Relaxed structures from a DFT study of the reaction O-H* + Hf(NEtMe)4 → O-Hf(NEtMe)3* + HNEtMe (first ligand exchange) on hydroxylated monoclinic HfO2(001), with 7.6 bridging OH per nm²

They can include metastable forms and reference structures, such as a clean host or a free molecule. Learned potentials proposed many of the starting structures, and made any amorphous part.

A slab (H16Hf32O72), relaxed in r2SCAN+rVV10 with the first 36 atoms held:
120
Lattice="10.179 0 0 0 10.3684 0 0 0 32.5" pbc="T T F"
H 3.292 1.962 6
H 8.381 1.962 6.001
H 3.289 7.146 6
H 8.379 7.145 6
O 3.831 1.323 6.473
O 8.92 1.323 6.473
O 3.829 6.508 6.472
O 8.919 6.507 6.472
H 0.565 0.193 6.641
H 5.654 0.192 6.641
H 0.564 5.377 6.64
H 5.653 5.374 6.643
O 4.339 3.886 6.775
O 9.429 3.885 6.775
O 4.34 9.069 6.774
O 9.429 9.069 6.774
O 1.188 0.791 7.1
O 6.277 0.791 7.099
O 1.187 5.975 7.099
O 6.276 5.973 7.1
Hf 2.993 4.966 7.691
Hf 8.083 4.966 7.691
Hf 2.994 10.15 7.691
Hf 8.083 10.15 7.691
Hf 5.069 2.405 7.925
Hf 10.159 2.406 7.925
Hf 5.069 7.59 7.924
Hf 10.158 7.59 7.924
O 1.733 3.438 8.218
O 6.823 3.437 8.218
O 1.733 8.621 8.218
O 6.823 8.621 8.218
O 3.591 1.225 9.029
O 8.681 1.225 9.029
O 3.591 6.409 9.028
O 8.681 6.409 9.028
O 4.034 3.887 9.313
O 9.123 3.887 9.313
O 4.033 9.071 9.312
O 9.123 9.072 9.312
O 0.815 1.642 9.834
O 5.905 1.642 9.834
O 0.815 6.826 9.833
O 5.905 6.826 9.834
Hf 2.463 2.771 10.203
Hf 7.552 2.771 10.203
Hf 2.462 7.955 10.203
Hf 7.552 7.956 10.202
Hf 4.699 0.218 10.655
Hf 9.789 0.218 10.655
Hf 4.7 5.402 10.655
Hf 9.789 5.402 10.655
O 1.297 4.257 10.948
O 6.386 4.257 10.948
O 1.297 9.441 10.948
O 6.386 9.442 10.948
O 3.13 1.326 11.597
O 8.219 1.326 11.597
O 3.13 6.511 11.597
O 8.219 6.511 11.597
O 3.622 3.838 11.878
O 8.712 3.839 11.878
O 3.622 9.023 11.878
O 8.711 9.022 11.878
O 0.363 0.906 12.533
O 5.453 0.906 12.533
O 0.363 6.09 12.533
O 5.452 6.09 12.533
Hf 2.055 4.948 12.82
Hf 7.145 4.948 12.82
Hf 2.056 10.132 12.82
Hf 7.145 10.133 12.82
Hf 4.288 2.4 13.274
Hf 9.378 2.4 13.274
Hf 4.288 7.584 13.274
Hf 9.377 7.584 13.273
O 0.859 3.511 13.628
O 5.948 3.51 13.628
O 0.859 8.694 13.628
O 5.949 8.694 13.628
O 2.712 1.282 14.171
O 7.801 1.282 14.171
O 2.712 6.466 14.171
O 7.801 6.466 14.171
O 3.172 3.947 14.44
O 8.262 3.947 14.44
O 3.172 9.132 14.44
O 8.262 9.132 14.44
O 5.001 1.757 15.271
O 10.091 1.757 15.271
O 5.001 6.941 15.271
O 10.091 6.94 15.27
Hf 1.679 2.76 15.544
Hf 6.768 2.761 15.544
Hf 1.679 7.945 15.544
Hf 6.768 7.945 15.544
Hf 3.747 0.215 15.792
Hf 8.836 0.215 15.792
Hf 3.747 5.399 15.792
Hf 8.837 5.399 15.792
O 0.481 4.398 16.339
O 5.571 4.398 16.339
O 0.48 9.581 16.339
O 5.571 9.582 16.339
O 2.398 1.293 16.718
O 7.488 1.293 16.718
O 2.399 6.478 16.718
O 7.489 6.478 16.718
H 1.101 5.003 16.795
H 6.191 5.003 16.795
H 1.101 10.185 16.796
H 6.191 10.187 16.795
O 2.919 3.849 16.996
O 8.008 3.849 16.996
O 2.918 9.034 16.996
O 8.008 9.034 16.997
H 3.449 3.206 17.473
H 8.538 3.206 17.473
H 3.448 8.39 17.473
H 8.539 8.39 17.471

A slab (C12H48Hf33N4O72), relaxed in r2SCAN+rVV10 with the first 36 atoms held:
169
Lattice="10.179 0 0 0 10.3684 0 0 0 32.5" pbc="T T F"
H 3.292 1.962 6
H 8.381 1.962 6.001
H 3.289 7.146 6
H 8.379 7.145 6
O 3.831 1.323 6.473
O 8.92 1.323 6.473
O 3.829 6.508 6.472
O 8.919 6.507 6.472
H 0.565 0.193 6.641
H 5.654 0.192 6.641
H 0.564 5.377 6.64
H 5.653 5.374 6.643
O 4.339 3.886 6.775
O 9.429 3.885 6.775
O 4.34 9.069 6.774
O 9.429 9.069 6.774
O 1.188 0.791 7.1
O 6.277 0.791 7.099
O 1.187 5.975 7.099
O 6.276 5.973 7.1
Hf 2.993 4.966 7.691
Hf 8.083 4.966 7.691
Hf 2.994 10.15 7.691
Hf 8.083 10.15 7.691
Hf 5.069 2.405 7.925
Hf 10.159 2.406 7.925
Hf 5.069 7.59 7.924
Hf 10.158 7.59 7.924
O 1.733 3.438 8.218
O 6.823 3.437 8.218
O 1.733 8.621 8.218
O 6.823 8.621 8.218
O 3.591 1.225 9.029
O 8.681 1.225 9.029
O 3.591 6.409 9.028
O 8.681 6.409 9.028
O 4.028 3.89 9.324
O 9.132 3.888 9.303
O 4.032 9.071 9.311
O 9.127 9.07 9.303
O 0.815 1.647 9.83
O 5.897 1.655 9.844
O 0.82 6.825 9.835
O 5.89 6.843 9.848
Hf 2.455 2.778 10.21
Hf 7.556 2.775 10.196
Hf 2.465 7.956 10.206
Hf 7.556 7.951 10.194
Hf 9.792 0.214 10.644
Hf 4.695 0.218 10.653
Hf 4.694 5.405 10.663
Hf 9.805 5.393 10.657
O 6.401 4.293 10.905
O 1.305 9.446 10.934
O 6.393 9.454 10.922
O 1.31 4.259 10.972
O 3.127 1.338 11.601
O 8.222 1.322 11.586
O 3.118 6.516 11.63
O 8.23 6.507 11.59
O 8.722 3.831 11.846
O 3.619 3.855 11.915
O 3.623 9.019 11.878
O 8.713 9.018 11.857
O 0.374 0.903 12.512
O 5.421 0.864 12.545
O 0.369 6.077 12.544
O 5.434 6.062 12.556
Hf 7.142 4.938 12.792
Hf 2.062 10.131 12.816
Hf 7.135 10.123 12.792
Hf 2.08 4.966 12.873
Hf 9.396 2.397 13.244
Hf 4.272 2.397 13.277
Hf 4.282 7.578 13.293
Hf 9.369 7.576 13.251
O 6.002 3.408 13.498
O 0.88 3.519 13.637
O 0.868 8.677 13.598
O 5.962 8.659 13.593
O 7.818 1.266 14.132
O 7.791 6.458 14.146
O 2.694 1.27 14.181
O 2.703 6.475 14.261
O 8.279 3.938 14.379
O 3.175 9.135 14.441
O 8.257 9.121 14.411
O 3.2 3.958 14.556
O 10.098 1.739 15.221
O 4.995 1.764 15.247
O 10.076 6.949 15.248
O 4.972 7.001 15.291
Hf 6.788 2.721 15.438
Hf 1.664 7.945 15.51
Hf 6.764 7.954 15.526
Hf 1.649 2.81 15.556
Hf 8.834 0.21 15.745
Hf 8.834 5.385 15.738
Hf 3.738 0.236 15.783
O 5.642 4.423 15.993
Hf 3.797 5.457 15.965
O 0.487 9.631 16.227
O 0.378 4.306 16.313
O 5.596 9.64 16.269
H 6.2 4.997 16.552
H 1.112 10.263 16.634
O 7.49 1.28 16.684
O 2.44 1.372 16.744
O 7.514 6.475 16.681
H 6.218 10.275 16.687
O 7.935 3.816 16.921
O 2.254 6.488 16.851
O 2.891 9.034 16.924
O 8.02 9.03 16.978
O 2.79 3.932 17.193
H 8.472 3.132 17.332
H 0.568 4.484 17.315
H 8.557 8.358 17.405
H 3.321 3.21 17.549
H 4.518 7.856 17.76
H 5.167 2.92 17.939
H 2.743 8.794 17.854
H 0.254 7.794 18.013
N 4.516 5.771 18.197
H 6.488 5.018 18.327
H 6.072 7.217 18.307
H 10.149 2.607 18.369
C 4.987 7.154 18.443
H 9.355 6.078 18.686
C 5.527 4.885 18.832
H 0.634 9.335 18.763
C 5.219 3.401 18.919
N 0.614 4.561 18.941
Hf 2.381 5.75 18.91
H 8.689 4.508 19.017
C 0.536 8.261 18.962
H 1.576 2.683 19.087
C 0.578 3.119 19.139
C 9.504 5.181 19.299
H 6.029 2.904 19.458
H 4.295 3.214 19.472
H 4.786 7.496 19.469
N 1.747 7.658 19.481
H 9.867 8.139 19.657
H 5.699 5.24 19.85
H 3.644 9.667 19.882
H 2.039 0.032 20.004
H 0.145 2.844 20.109
C 2.74 9.723 20.497
C 2.148 8.331 20.716
N 3.001 5.162 20.832
C 9.333 5.57 20.764
H 8.381 6.091 20.895
H 2.974 2.352 21.07
H 10.14 6.228 21.093
H 4.664 6.451 21.094
H 2.88 7.714 21.233
H 1.24 4.121 21.259
H 9.32 4.694 21.415
H 1.281 8.412 21.393
H 3.014 10.176 21.452
C 4.137 5.642 21.599
C 2.216 4.285 21.702
H 4.881 4.861 21.813
C 2.852 2.926 21.991
H 3.831 3.016 22.464
H 3.805 6.033 22.575
H 2.213 2.346 22.662
H 2.034 4.8 22.661

A slab (C12H48Hf33N4O72), relaxed in r2SCAN+rVV10 with the first 36 atoms held:
169
Lattice="10.179 0 0 0 10.3684 0 0 0 32.5" pbc="T T F"
H 3.292 1.962 6
H 8.381 1.962 6.001
H 3.289 7.146 6
H 8.379 7.145 6
O 3.831 1.323 6.473
O 8.92 1.323 6.473
O 3.829 6.508 6.472
O 8.919 6.507 6.472
H 0.565 0.193 6.641
H 5.654 0.192 6.641
H 0.564 5.377 6.64
H 5.653 5.374 6.643
O 4.339 3.886 6.775
O 9.429 3.885 6.775
O 4.34 9.069 6.774
O 9.429 9.069 6.774
O 1.188 0.791 7.1
O 6.277 0.791 7.099
O 1.187 5.975 7.099
O 6.276 5.973 7.1
Hf 2.993 4.966 7.691
Hf 8.083 4.966 7.691
Hf 2.994 10.15 7.691
Hf 8.083 10.15 7.691
Hf 5.069 2.405 7.925
Hf 10.159 2.406 7.925
Hf 5.069 7.59 7.924
Hf 10.158 7.59 7.924
O 1.733 3.438 8.218
O 6.823 3.437 8.218
O 1.733 8.621 8.218
O 6.823 8.621 8.218
O 3.591 1.225 9.029
O 8.681 1.225 9.029
O 3.591 6.409 9.028
O 8.681 6.409 9.028
O 4.028 3.89 9.324
O 9.132 3.888 9.303
O 4.032 9.071 9.311
O 9.127 9.07 9.304
O 0.815 1.647 9.83
O 5.898 1.654 9.844
O 0.82 6.825 9.835
O 5.891 6.843 9.847
Hf 2.455 2.778 10.21
Hf 7.556 2.775 10.196
Hf 2.466 7.956 10.207
Hf 7.556 7.951 10.194
Hf 9.792 0.215 10.645
Hf 4.696 0.217 10.653
Hf 4.694 5.405 10.663
Hf 9.805 5.393 10.656
O 6.401 4.293 10.904
O 1.304 9.445 10.935
O 6.393 9.454 10.922
O 1.309 4.259 10.971
O 3.127 1.337 11.601
O 8.221 1.321 11.586
O 3.118 6.515 11.63
O 8.229 6.506 11.589
O 8.722 3.83 11.846
O 3.618 3.853 11.914
O 3.623 9.018 11.878
O 8.713 9.017 11.857
O 0.374 0.904 12.512
O 5.42 0.862 12.546
O 0.369 6.077 12.545
O 5.433 6.06 12.556
Hf 7.143 4.937 12.792
Hf 2.063 10.132 12.816
Hf 7.135 10.123 12.792
Hf 2.079 4.965 12.873
Hf 9.396 2.397 13.245
Hf 4.272 2.396 13.278
Hf 4.281 7.576 13.294
Hf 9.37 7.577 13.251
O 6.001 3.408 13.498
O 0.88 3.517 13.636
O 0.865 8.681 13.601
O 5.961 8.658 13.593
O 7.818 1.266 14.132
O 7.792 6.458 14.144
O 2.693 1.271 14.183
O 2.701 6.474 14.263
O 8.278 3.938 14.377
O 3.175 9.136 14.44
O 8.256 9.122 14.411
O 3.202 3.959 14.551
O 10.098 1.739 15.225
O 4.993 1.762 15.247
O 10.075 6.953 15.249
O 4.972 6.998 15.291
Hf 6.785 2.719 15.437
Hf 1.665 7.949 15.51
Hf 6.763 7.952 15.523
Hf 1.655 2.805 15.556
Hf 8.834 0.21 15.747
Hf 8.837 5.385 15.735
Hf 3.737 0.233 15.787
O 5.638 4.42 15.998
Hf 3.791 5.454 15.967
O 0.482 9.625 16.239
O 0.389 4.316 16.308
O 5.597 9.639 16.265
H 6.201 5.001 16.546
O 7.486 1.275 16.684
O 2.441 1.371 16.746
O 7.513 6.469 16.676
H 1.107 10.25 16.658
H 6.22 10.276 16.682
O 7.936 3.81 16.917
O 2.253 6.499 16.855
O 2.893 9.035 16.928
O 8.019 9.025 16.978
O 2.793 3.932 17.181
H 8.47 3.125 17.329
H 0.613 4.528 17.286
H 8.563 8.351 17.394
H 3.322 3.213 17.548
H 4.54 7.86 17.758
H 2.751 8.761 17.855
H 5.151 2.915 17.956
H 0.318 8.014 18.097
N 4.52 5.776 18.204
H 6.102 7.192 18.247
H 6.48 4.998 18.345
H 10.134 2.711 18.388
C 5.023 7.152 18.424
H 9.494 6.253 18.679
H 8.72 4.701 18.822
C 5.516 4.879 18.847
C 5.19 3.399 18.936
N 0.642 4.65 18.949
Hf 2.4 5.826 18.932
H 0.761 9.497 18.937
H 1.556 2.756 19.117
C 0.638 8.41 19.064
C 0.567 3.214 19.16
C 9.535 5.307 19.231
H 5.985 2.897 19.491
H 4.255 3.224 19.474
H 4.874 7.5 19.456
N 1.873 7.778 19.484
H 9.985 8.26 19.768
H 5.686 5.234 19.866
H 0.121 2.954 20.127
H 2.5 9.544 20.419
C 2.424 8.467 20.649
C 9.234 5.597 20.697
H 8.275 6.115 20.779
H 3.446 8.124 20.818
N 2.991 5.23 20.861
H 2.874 2.407 21.072
H 10.007 6.224 21.143
H 4.697 6.466 21.091
H 1.207 4.236 21.31
H 9.16 4.678 21.282
C 4.126 5.711 21.629
C 2.198 4.364 21.734
H 4.834 4.916 21.903
C 1.637 8.29 21.943
H 0.618 8.671 21.856
C 2.8 2.984 21.997
H 1.591 7.234 22.211
H 3.798 3.045 22.435
H 3.788 6.173 22.571
H 2.169 2.422 22.691
H 2.051 4.869 22.705
H 2.123 8.832 22.758

A slab (C12H48Hf33N4O72), relaxed in r2SCAN+rVV10 with the first 36 atoms held:
169
Lattice="10.179 0 0 0 10.3684 0 0 0 32.5" pbc="T T F"
H 3.292 1.962 6
H 8.381 1.962 6.001
H 3.289 7.146 6
H 8.379 7.145 6
O 3.831 1.323 6.473
O 8.92 1.323 6.473
O 3.829 6.508 6.472
O 8.919 6.507 6.472
H 0.565 0.193 6.641
H 5.654 0.192 6.641
H 0.564 5.377 6.64
H 5.653 5.374 6.643
O 4.339 3.886 6.775
O 9.429 3.885 6.775
O 4.34 9.069 6.774
O 9.429 9.069 6.774
O 1.188 0.791 7.1
O 6.277 0.791 7.099
O 1.187 5.975 7.099
O 6.276 5.973 7.1
Hf 2.993 4.966 7.691
Hf 8.083 4.966 7.691
Hf 2.994 10.15 7.691
Hf 8.083 10.15 7.691
Hf 5.069 2.405 7.925
Hf 10.159 2.406 7.925
Hf 5.069 7.59 7.924
Hf 10.158 7.59 7.924
O 1.733 3.438 8.218
O 6.823 3.437 8.218
O 1.733 8.621 8.218
O 6.823 8.621 8.218
O 3.591 1.225 9.029
O 8.681 1.225 9.029
O 3.591 6.409 9.028
O 8.681 6.409 9.028
O 4.029 3.89 9.323
O 9.132 3.888 9.304
O 4.032 9.071 9.311
O 9.127 9.07 9.304
O 0.813 1.649 9.832
O 5.898 1.654 9.844
O 0.819 6.827 9.837
O 5.892 6.842 9.848
Hf 2.456 2.778 10.209
Hf 7.555 2.775 10.196
Hf 2.466 7.956 10.206
Hf 7.556 7.951 10.194
Hf 9.791 0.215 10.645
Hf 4.695 0.217 10.653
Hf 4.694 5.404 10.663
Hf 9.805 5.393 10.657
O 6.401 4.291 10.907
O 1.306 9.449 10.932
O 6.393 9.454 10.923
O 1.311 4.262 10.969
O 3.126 1.336 11.6
O 8.22 1.322 11.588
O 3.118 6.515 11.631
O 8.229 6.507 11.59
O 8.722 3.831 11.848
O 3.62 3.852 11.911
O 3.624 9.016 11.876
O 8.712 9.018 11.857
O 0.371 0.9 12.515
O 5.421 0.864 12.545
O 0.366 6.073 12.548
O 5.434 6.061 12.555
Hf 7.143 4.938 12.793
Hf 2.063 10.133 12.813
Hf 7.134 10.123 12.793
Hf 2.079 4.964 12.871
Hf 9.394 2.397 13.246
Hf 4.274 2.398 13.278
Hf 4.279 7.574 13.294
Hf 9.37 7.579 13.251
O 6 3.413 13.507
O 0.883 3.509 13.628
O 0.87 8.676 13.593
O 5.96 8.657 13.593
O 7.814 1.268 14.137
O 7.79 6.459 14.145
O 2.695 1.271 14.18
O 2.7 6.472 14.266
O 8.277 3.939 14.382
O 3.176 9.135 14.436
O 8.255 9.124 14.411
O 3.204 3.961 14.543
O 10.097 1.742 15.23
O 4.995 1.764 15.249
O 10.071 6.96 15.25
O 4.972 6.994 15.292
Hf 6.783 2.725 15.446
Hf 1.66 2.804 15.548
Hf 1.664 7.953 15.507
Hf 6.762 7.952 15.522
Hf 8.829 0.213 15.748
Hf 8.836 5.391 15.735
Hf 3.738 0.229 15.786
O 5.631 4.416 16.022
Hf 3.784 5.453 15.969
O 0.479 9.618 16.222
O 0.403 4.336 16.282
O 5.599 9.64 16.264
H 6.198 5.004 16.557
H 1.1 10.252 16.632
O 7.486 1.281 16.692
O 2.441 1.368 16.741
O 7.509 6.471 16.68
H 6.219 10.276 16.685
O 7.946 3.821 16.928
O 2.249 6.509 16.862
O 2.888 9.039 16.926
O 8.017 9.026 16.979
O 2.797 3.925 17.16
H 0.642 4.565 17.248
H 8.479 3.133 17.339
H 8.564 8.347 17.383
H 3.32 3.207 17.536
H 4.542 7.871 17.739
H 2.712 8.79 17.862
H 5.1 2.908 18.029
N 4.501 5.793 18.213
H 0.288 8.172 18.16
H 0.06 2.739 18.255
H 6.093 7.199 18.266
H 6.447 4.977 18.355
C 5.011 7.17 18.424
H 1.315 0.127 18.695
H 9.531 6.284 18.73
H 9.728 10.344 18.843
N 0.679 4.667 18.929
H 8.75 4.736 18.882
C 5.485 4.891 18.868
Hf 2.397 5.894 18.942
C 5.129 3.421 18.995
H 1.577 2.761 19.143
C 0.59 3.224 19.095
C 0.579 8.483 19.17
C 0.509 10.009 19.249
C 9.588 5.328 19.266
H 4.842 7.536 19.446
H 4.181 3.275 19.522
N 1.885 7.888 19.464
H 5.907 2.922 19.578
H 5.673 5.266 19.876
H 9.987 8.092 19.856
H 0.047 2.946 20.005
H 0.554 10.355 20.283
H 2.58 9.509 20.649
C 2.402 8.429 20.716
C 9.377 5.591 20.753
N 2.982 5.3 20.88
H 8.419 6.089 20.919
H 3.35 7.97 20.979
H 1.435 3.932 21.137
H 4.739 6.469 21.077
H 10.173 6.223 21.152
H 9.371 4.66 21.325
C 4.13 5.765 21.64
H 1.714 8.256 21.56
C 2.304 4.282 21.681
H 2.97 3.408 21.81
H 4.787 4.928 21.933
H 3.834 6.276 22.564
H 1.286 5.669 23.007
C 1.843 4.732 23.069
H 1.185 3.973 23.499
H 2.672 4.874 23.763

A slab (C12H48Hf33N4O72), relaxed in r2SCAN+rVV10 with the first 36 atoms held:
169
Lattice="10.179 0 0 0 10.3684 0 0 0 32.5" pbc="T T F"
H 3.292 1.962 6
H 8.381 1.962 6.001
H 3.289 7.146 6
H 8.379 7.145 6
O 3.831 1.323 6.473
O 8.92 1.324 6.473
O 3.829 6.508 6.472
O 8.919 6.507 6.472
H 0.565 0.193 6.641
H 5.654 0.192 6.641
H 0.564 5.377 6.64
H 5.653 5.374 6.643
O 4.339 3.886 6.775
O 9.429 3.885 6.775
O 4.34 9.07 6.774
O 9.429 9.07 6.774
O 1.188 0.791 7.1
O 6.277 0.791 7.099
O 1.187 5.975 7.099
O 6.276 5.973 7.1
Hf 2.993 4.966 7.691
Hf 8.083 4.966 7.691
Hf 2.994 10.15 7.691
Hf 8.083 10.15 7.691
Hf 5.069 2.406 7.925
Hf 10.158 2.406 7.924
Hf 5.069 7.59 7.924
Hf 10.158 7.59 7.924
O 1.733 3.438 8.218
O 6.823 3.437 8.218
O 1.733 8.621 8.218
O 6.823 8.621 8.218
O 3.591 1.225 9.029
O 8.681 1.225 9.029
O 3.592 6.409 9.028
O 8.681 6.409 9.028
O 4.033 3.886 9.313
O 9.123 3.887 9.313
O 4.035 9.072 9.309
O 9.123 9.072 9.311
O 0.814 1.645 9.836
O 5.903 1.646 9.836
O 0.815 6.827 9.835
O 5.904 6.829 9.836
Hf 2.462 2.771 10.203
Hf 7.553 2.771 10.204
Hf 2.464 7.956 10.2
Hf 7.552 7.957 10.203
Hf 4.7 0.218 10.655
Hf 9.787 0.218 10.656
Hf 4.701 5.4 10.655
Hf 9.79 5.402 10.656
O 1.299 4.258 10.948
O 6.39 4.258 10.947
O 1.297 9.445 10.943
O 6.391 9.45 10.942
O 3.129 1.328 11.598
O 8.217 1.328 11.6
O 3.13 6.51 11.595
O 8.22 6.511 11.597
O 3.623 3.838 11.881
O 8.714 3.837 11.883
O 3.623 9.022 11.865
O 8.712 9.024 11.876
O 0.357 0.902 12.538
O 5.448 0.901 12.542
O 0.361 6.084 12.535
O 5.451 6.081 12.531
Hf 2.055 4.947 12.821
Hf 7.147 4.949 12.822
Hf 2.055 10.133 12.814
Hf 7.148 10.135 12.82
Hf 4.288 2.402 13.278
Hf 9.377 2.4 13.279
Hf 4.288 7.582 13.261
Hf 9.377 7.583 13.273
O 0.868 3.498 13.626
O 5.953 3.507 13.629
O 0.864 8.686 13.618
O 5.961 8.676 13.603
O 2.709 1.283 14.172
O 7.802 1.285 14.179
O 2.715 6.47 14.165
O 7.798 6.466 14.17
O 3.174 3.956 14.449
O 8.263 3.95 14.449
O 3.176 9.135 14.414
O 8.265 9.137 14.439
O 4.986 1.781 15.281
O 10.091 1.755 15.287
O 4.99 6.947 15.259
O 10.077 6.945 15.263
Hf 1.683 2.759 15.549
Hf 6.759 2.77 15.549
Hf 1.688 7.934 15.53
Hf 6.76 7.944 15.53
Hf 3.75 0.199 15.778
Hf 8.829 0.214 15.801
Hf 3.742 5.407 15.799
Hf 8.834 5.401 15.8
O 0.484 4.393 16.325
O 5.574 4.411 16.346
O 0.474 9.567 16.324
O 5.613 9.633 16.264
O 2.404 1.284 16.723
O 7.454 1.28 16.72
H 1.114 5.072 16.672
O 2.301 6.407 16.69
O 7.449 6.459 16.708
H 1.111 10.211 16.701
H 6.233 10.289 16.659
H 6.199 5.053 16.751
O 2.973 8.973 16.907
O 2.944 3.837 17.012
O 8.018 3.841 17.015
O 8.009 9.013 16.998
H 3.525 3.172 17.393
H 8.575 3.181 17.437
H 8.591 8.349 17.38
H 3.181 8.633 17.819
H 9.986 6.692 17.996
H 5.095 7.291 18.023
H 0.018 1.434 18.212
H 3.868 6.234 18.723
H 5.252 9.574 18.713
H 1.726 5.129 18.761
H 1.745 10.152 18.763
H 9.419 10.339 18.88
C 4.591 7.02 18.967
C 10.075 0.814 19.11
C 9.798 6.873 19.073
H 9.426 7.896 19.18
H 8.991 6.198 19.379
H 6.128 5.596 19.487
N 3.841 8.178 19.455
C 1.271 0.343 19.579
H 9.818 4.121 19.623
C 4.693 9.353 19.632
H 1.912 1.228 19.735
C 1.404 5.374 19.781
N 0.829 6.718 19.834
H 9.574 1.434 19.855
C 5.635 6.465 19.929
H 4.082 10.229 19.872
H 6.411 7.201 20.15
C 0.486 4.272 20.296
H 1.031 3.328 20.352
H 2.324 5.375 20.394
H 5.433 9.238 20.435
Hf 2.117 8.046 20.639
N 1.262 9.883 20.777
H 5.167 6.163 20.871
H 0.093 4.507 21.288
H 9.927 0.508 21.889
C 0.803 0.217 21.958
H 1.385 1.137 22.131
H 4.175 8.788 22.362
N 2.603 7.425 22.51
H 1.286 5.823 22.757
H 0.909 9.946 22.835
C 3.783 8.056 23.085
H 4.585 7.31 23.216
C 2.096 6.319 23.294
H 2.881 5.571 23.493
H 1.695 6.637 24.264
H 2.776 9.541 24.301
C 3.542 8.772 24.411
H 4.461 9.249 24.757
H 3.219 8.077 25.187

A slab (C9H39Hf33N3O72), relaxed in r2SCAN+rVV10 with the first 36 atoms held:
156
Lattice="10.179 0 0 0 10.3684 0 0 0 32.5" pbc="T T F"
H 3.292 1.962 6
H 8.381 1.962 6.001
H 3.289 7.146 6
H 8.379 7.145 6
O 3.831 1.323 6.473
O 8.92 1.323 6.473
O 3.829 6.508 6.472
O 8.919 6.507 6.472
H 0.565 0.193 6.641
H 5.654 0.192 6.641
H 0.564 5.377 6.64
H 5.653 5.374 6.643
O 4.339 3.886 6.775
O 9.429 3.885 6.775
O 4.34 9.069 6.774
O 9.429 9.069 6.774
O 1.188 0.791 7.1
O 6.277 0.791 7.099
O 1.187 5.975 7.099
O 6.276 5.973 7.1
Hf 2.993 4.966 7.691
Hf 8.083 4.966 7.691
Hf 2.994 10.15 7.691
Hf 8.083 10.15 7.691
Hf 5.069 2.405 7.925
Hf 10.159 2.406 7.925
Hf 5.069 7.59 7.924
Hf 10.158 7.59 7.924
O 1.733 3.438 8.218
O 6.823 3.437 8.218
O 1.733 8.621 8.218
O 6.823 8.621 8.218
O 3.591 1.225 9.029
O 8.681 1.225 9.029
O 3.591 6.409 9.028
O 8.681 6.409 9.028
O 4.036 3.888 9.317
O 9.12 3.887 9.32
O 4.034 9.071 9.306
O 9.124 9.07 9.307
O 0.818 1.641 9.828
O 5.902 1.649 9.834
O 0.816 6.822 9.831
O 5.904 6.829 9.842
Hf 2.464 2.769 10.201
Hf 7.544 2.781 10.211
Hf 2.462 7.952 10.195
Hf 7.556 7.956 10.202
Hf 4.697 0.219 10.648
Hf 9.786 0.221 10.65
Hf 4.716 5.395 10.667
Hf 9.787 5.402 10.657
O 1.297 4.256 10.947
O 1.29 9.437 10.94
O 6.389 9.448 10.935
O 6.398 4.263 10.969
O 3.13 1.326 11.586
O 8.214 1.333 11.598
O 3.134 6.511 11.601
O 8.221 6.51 11.603
O 3.625 3.837 11.887
O 8.713 3.851 11.904
O 3.615 9.026 11.859
O 8.711 9.017 11.867
O 0.357 0.911 12.517
O 5.451 0.902 12.526
O 0.371 6.091 12.526
O 5.449 6.073 12.56
Hf 2.048 4.94 12.813
Hf 2.046 10.136 12.805
Hf 7.145 10.132 12.808
Hf 7.174 4.963 12.879
Hf 4.273 7.588 13.246
Hf 4.308 2.397 13.274
Hf 9.356 2.4 13.278
Hf 9.361 7.565 13.272
O 0.865 3.494 13.614
O 5.981 3.499 13.634
O 0.854 8.686 13.633
O 5.936 8.687 13.597
O 2.733 1.266 14.142
O 7.786 1.285 14.169
O 2.692 6.462 14.177
O 7.808 6.496 14.184
O 3.163 9.125 14.414
O 8.252 9.135 14.408
O 3.174 3.936 14.454
O 8.302 3.978 14.532
O 10.102 1.677 15.202
O 5.008 1.764 15.274
O 10.1 6.926 15.276
O 4.939 6.967 15.254
Hf 1.616 2.753 15.508
Hf 1.669 7.938 15.501
Hf 6.75 7.913 15.501
Hf 6.796 2.774 15.555
Hf 3.773 5.391 15.743
Hf 3.75 0.22 15.759
Hf 8.826 0.184 15.772
Hf 8.925 5.417 16.048
O 5.551 4.415 16.286
O 0.501 9.585 16.291
O 5.56 9.574 16.318
O 0.493 4.22 16.403
H 6.191 5.1 16.633
O 2.409 1.297 16.695
O 7.491 1.258 16.714
O 7.293 6.388 16.669
H 1.114 10.213 16.728
O 2.351 6.372 16.75
H 6.187 10.19 16.75
O 8.012 8.95 16.938
O 2.938 3.828 17.049
O 2.926 8.983 16.956
O 7.947 3.806 17.087
H 8.531 8.276 17.387
H 3.549 8.385 17.38
H 3.49 3.156 17.462
H 8.44 3.129 17.56
H 10.157 2.123 17.81
H 1.056 7.76 18.1
Hf 1.405 4.927 18.207
N 9.787 6.191 18.315
H 9.681 8.336 18.65
H 5.072 3.898 18.743
C 0.192 7.489 18.705
C 10.178 2.141 18.907
H 7.148 7.104 18.891
H 4.459 6.873 18.962
H 0.081 10.356 18.987
H 1.667 0.77 19.063
H 8.329 4.897 19.113
H 9.124 2.159 19.246
N 0.671 3.357 19.33
H 2.881 7.611 19.285
C 0.63 0.84 19.396
C 8.83 5.821 19.398
N 2.897 5.52 19.538
C 3.554 6.811 19.596
C 7.781 6.874 19.747
C 5.066 4.247 19.778
H 5.689 5.14 19.811
H 0.535 7.461 19.752
H 8.224 7.799 20.119
H 3.093 3.576 20.268
C 3.651 4.516 20.288
H 9.399 5.613 20.316
H 5.55 3.484 20.393
H 0.592 0.755 20.482
H 7.153 6.485 20.551
H 3.883 7.043 20.621
C 0.624 3.479 20.783
H 9.767 3.402 21.145
H 1.02 4.445 21.102
H 1.209 2.705 21.294
H 3.713 4.82 21.347
